Relaxed point defects in YSbI6 (R3)

Each is one defect in a periodic cell, named by the atoms that it adds and removes. Nearby atoms may have rearranged, and its site needn't be the most stable one. Unless it was free, the lattice is the bulk crystal's, which may come from another functional.

Sb in place of one I atom (I35Sb7Y6, charge +3, atomic moments summing to 0.5 μB), loosely relaxed in r2SCAN+rVV10:
48
Lattice="3.7425 10.8036 -6.8955 11.2274 2.1607 6.8955 11.2274 -2.1607 -6.8955" pbc="T T T"
I 12.958 9.036 -12.211
Y 15.142 8.397 -10.084
I 13.678 2.207 -8.658
I 13.574 6.509 -8.59
I 10.052 8.784 -8.619
I 17.563 8.625 -8.452
Sb 11.039 0.558 -5.429
I 8.254 2.358 -5.403
I 12.551 8.432 -5.258
I 16.239 2.022 -5.23
I 19.954 4.339 -5.217
I 16.17 6.392 -5.204
I 8.741 6.488 -5.216
I 5.032 8.706 -5.157
I 19.936 8.671 -5.171
I 8.804 10.777 -5.217
I 16.272 10.87 -5.169
I 12.345 3.759 -5.079
Y 22.46 4.419 -3.57
Y 11.374 10.616 -3.633
Y 14.979 4.228 -3.51
Sb 3.684 6.456 -3.476
Sb 18.688 6.452 -3.477
Sb 15.19 -0.034 -3.397
Sb 7.252 0.198 -3.44
Y 7.402 4.538 -3.413
Sb 11.203 6.357 -3.439
Y 18.71 10.724 -3.341
I 10.606 0.478 -2.484
I 17.501 -0.178 -1.805
I 17.449 4.299 -1.808
I 21.164 6.464 -1.753
I 10.122 8.516 -1.786
I 2.5 -0.031 -1.677
I 6.231 2.204 -1.702
I 9.835 4.384 -1.66
I 13.663 6.27 -1.721
I 17.496 8.599 -1.663
I 13.693 10.824 -1.726
I 21.344 2.3 -1.627
I 6.088 6.471 -1.599
I 14.132 2.081 -1.533
I 8.849 2.039 1.622
I 12.52 8.671 1.597
I 16.265 2.12 1.718
I 12.423 4.311 1.689
I 16.164 6.575 1.713
Sb 11.298 2.111 3.413

Sb in place of one I atom (I35Sb7Y6, charge +1, atomic moments summing to 0.5 μB), relaxed in r2SCAN+rVV10:
48
Lattice="3.7425 10.8036 -6.8955 11.2274 2.1607 6.8955 11.2274 -2.1607 -6.8955" pbc="T T T"
Y 14.784 8.858 -10.329
Sb 17.752 8.015 -8.885
I 9.917 8.589 -8.749
I 13.696 2.278 -8.592
I 13.891 6.601 -8.509
I 19.62 8.622 -5.458
I 8.93 10.916 -5.365
I 8.659 2.125 -5.253
I 23.747 10.79 -5.257
I 12.484 -0.028 -5.206
I 16.181 2.173 -5.213
I 12.448 4.325 -5.199
I 19.96 4.367 -5.243
I 5.009 4.491 -5.202
I 8.775 6.401 -5.233
I 16.135 6.406 -5.157
I 12.451 8.603 -5.185
I 16.139 10.894 -5.242
I 5.65 8.978 -4.464
Sb 7.381 0.005 -3.505
Y 7.524 4.283 -3.494
Y 22.418 4.41 -3.529
Sb 11.249 6.425 -3.464
Sb 18.605 6.454 -3.5
Y 11.284 10.81 -3.479
Y 18.635 10.788 -3.547
Sb 14.936 -0.223 -3.429
Y 14.936 4.173 -3.445
Sb 3.777 6.435 -3.284
I 6.199 2.129 -1.807
I 21.149 6.502 -1.782
I 9.966 8.652 -1.773
I 17.458 8.661 -1.763
I 17.402 -0.139 -1.688
I 13.754 1.991 -1.686
I 21.326 2.264 -1.688
I 9.945 4.321 -1.712
I 17.422 4.371 -1.705
I 13.664 6.341 -1.684
I 13.716 10.865 -1.699
I 9.885 0.032 -1.625
I 6.211 6.217 -1.543
I 16.233 2.116 1.618
I 8.726 2.224 1.747
I 12.453 4.367 1.713
I 12.586 8.704 1.729
Sb 11.211 2.232 3.446
I 13.709 2.08 5.178

Sb in place of one I atom (I35Sb7Y6, charge -1, atomic moments summing to 0.4 μB), loosely relaxed in r2SCAN+rVV10:
48
Lattice="3.7425 10.8036 -6.8955 11.2274 2.1607 6.8955 11.2274 -2.1607 -6.8955" pbc="T T T"
Y 15.01 8.702 -10.416
I 13.741 6.492 -8.66
I 13.701 2.195 -8.618
I 9.945 8.7 -8.576
Sb 17.4 8.6 -8.452
I 12.462 -0.016 -5.278
I 16.273 2.283 -5.332
I 8.691 2.151 -5.193
I 12.494 4.383 -5.25
I 19.991 4.352 -5.21
I 8.768 6.412 -5.213
I 16.247 6.485 -5.183
I 4.942 8.633 -5.224
I 12.421 8.638 -5.202
I 16.258 10.832 -5.226
I 23.66 10.839 -5.223
I 20.009 8.614 -5.144
I 8.695 10.736 -5.115
Y 15.026 4.195 -3.566
Sb 7.501 -0.009 -3.458
Y 7.477 4.329 -3.453
Y 22.466 4.304 -3.47
Sb 3.735 6.507 -3.45
Sb 11.269 6.476 -3.458
Sb 18.7 6.457 -3.461
Y 18.748 10.793 -3.479
Y 11.168 10.828 -3.443
Sb 14.758 -0.248 -3.201
I 13.726 6.389 -1.757
I 9.934 -0.05 -1.71
I 17.527 -0.033 -1.689
I 21.256 2.141 -1.731
I 6.292 2.179 -1.693
I 13.721 2.2 -1.7
I 17.444 4.345 -1.711
I 9.935 4.365 -1.703
I 21.19 6.38 -1.697
I 6.228 6.5 -1.749
I 10.064 8.633 -1.674
I 17.539 8.653 -1.713
I 13.705 10.814 -1.738
I 8.747 2.112 1.677
I 16.243 2.133 1.685
I 12.434 4.308 1.681
I 16.25 6.528 1.681
I 12.514 8.58 1.668
Sb 11.214 2.128 3.417
I 13.697 2.088 5.17

Sb in place of one I atom (I35Sb7Y6, charge -3, atomic moments summing to 0.5 μB), loosely relaxed in r2SCAN+rVV10:
48
Lattice="3.7425 10.8036 -6.8955 11.2274 2.1607 6.8955 11.2274 -2.1607 -6.8955" pbc="T T T"
I 12.473 8.725 -12.055
Y 15.113 8.614 -10.332
I 13.764 2.156 -8.676
I 13.843 6.376 -8.713
I 9.954 8.687 -8.645
I 9.955 4.246 -8.547
Sb 17.314 8.54 -8.301
I 16.181 2.22 -5.254
I 12.481 4.381 -5.291
I 8.704 6.472 -5.255
I 5.011 8.61 -5.287
I 12.458 8.652 -5.252
I 8.859 10.823 -5.331
I 16.27 10.878 -5.278
I 12.446 -0.086 -5.237
I 19.958 8.593 -5.167
I 8.646 2.255 -5.146
I 19.938 4.272 -5.081
I 16.223 6.494 -5.115
Sb 3.945 6.365 -3.597
Sb 7.541 0.069 -3.476
Y 14.961 4.176 -3.541
Y 22.519 4.396 -3.482
Sb 11.223 6.497 -3.499
Y 18.755 10.81 -3.518
Y 11.163 10.873 -3.538
Y 7.286 4.551 -3.388
Sb 18.691 6.431 -3.439
Sb 14.596 -0.459 -2.982
I 9.928 4.377 -1.803
I 13.667 6.449 -1.789
I 10.051 8.678 -1.79
I 13.719 10.828 -1.792
I 17.61 -0.067 -1.665
I 9.943 -0.037 -1.746
I 21.313 2.19 -1.709
I 6.268 2.26 -1.707
I 17.427 4.32 -1.715
I 17.517 8.697 -1.745
I 13.648 2.38 -1.629
I 6.608 6.596 -1.42
I 16.235 6.392 1.505
I 12.228 8.592 1.53
I 16.246 2.114 1.627
I 8.805 2.168 1.631
I 12.396 4.349 1.658
Sb 11.238 2.155 3.407
I 13.737 2.118 5.133
